Relaxed crystal structures

TaV2W2Si10 (C2), relaxed in r2SCAN:
{"group": "C2", "cell": {"a": 40.041, "b": 4.621, "c": 6.438, "beta": 90.04}, "sites": [["Ta", "2a", 0, 0, 0], ["W", "4c", 0.2004, -0.0026, -0.001], ["V", "4c", 0.3999, 0.0033, 0.0008], ["V", "4c", 0.0498, 0.2484, 0.3346], ["V", "4c", 0.2499, 0.2468, 0.3303], ["W", "4c", 0.4501, 0.2544, 0.3306], ["Ta", "4c", 0.6501, 0.25, 0.3343], ["W", "4c", 0.85, 0.2515, 0.3379], ["Si", "4c", 0.0685, 0.008, 0.005], ["Si", "4c", 0.2671, -0.0024, 0.0004], ["Si", "4c", 0.467, -0.0041, -0.005], ["Si", "4c", 0.6672, -0.0031, -0.0025], ["Si", "4c", 0.8688, 0.0044, 0.0025], ["Si", "4c", 0.1143, 0.2442, 0.3286], ["Si", "4c", 0.3142, 0.2381, 0.3336], ["Si", "4c", 0.5171, 0.2378, 0.3345], ["Si", "4c", 0.7178, 0.2387, 0.3372], ["Si", "4c", 0.9168, 0.2499, 0.3332], ["Si", "4c", 0.1855, 0.2609, 0.3316], ["Si", "4c", 0.3845, 0.2554, 0.3288], ["Si", "4c", 0.5833, 0.2559, 0.3302], ["Si", "4c", 0.7822, 0.2563, 0.338], ["Si", "4c", 0.984, 0.2622, 0.3379]]}

V3AsTe3 (P63/m), no spin, relaxed in r2SCAN:
{"group": "P6_3/m", "cell": {"a": 9.996, "c": 3.545}, "sites": [["V", "6h", 0.5068, 0.1375, 0.25], ["As", "2c", "1/3", "2/3", 0.25], ["Te", "6h", 0.3366, 0.2916, 0.25]]}

Hf2VFeAl2 (Cmcm), relaxed in r2SCAN:
{"group": "Cmcm", "cell": {"a": 5.262, "b": 8.944, "c": 8.402}, "sites": [["Hf", "8f", 0, 0.3333, 0.0605], ["V", "4a", 0, 0, 0], ["Fe", "4c", 0, 0.8445, 0.25], ["Al", "8g", 0.2551, 0.0949, 0.25]]}
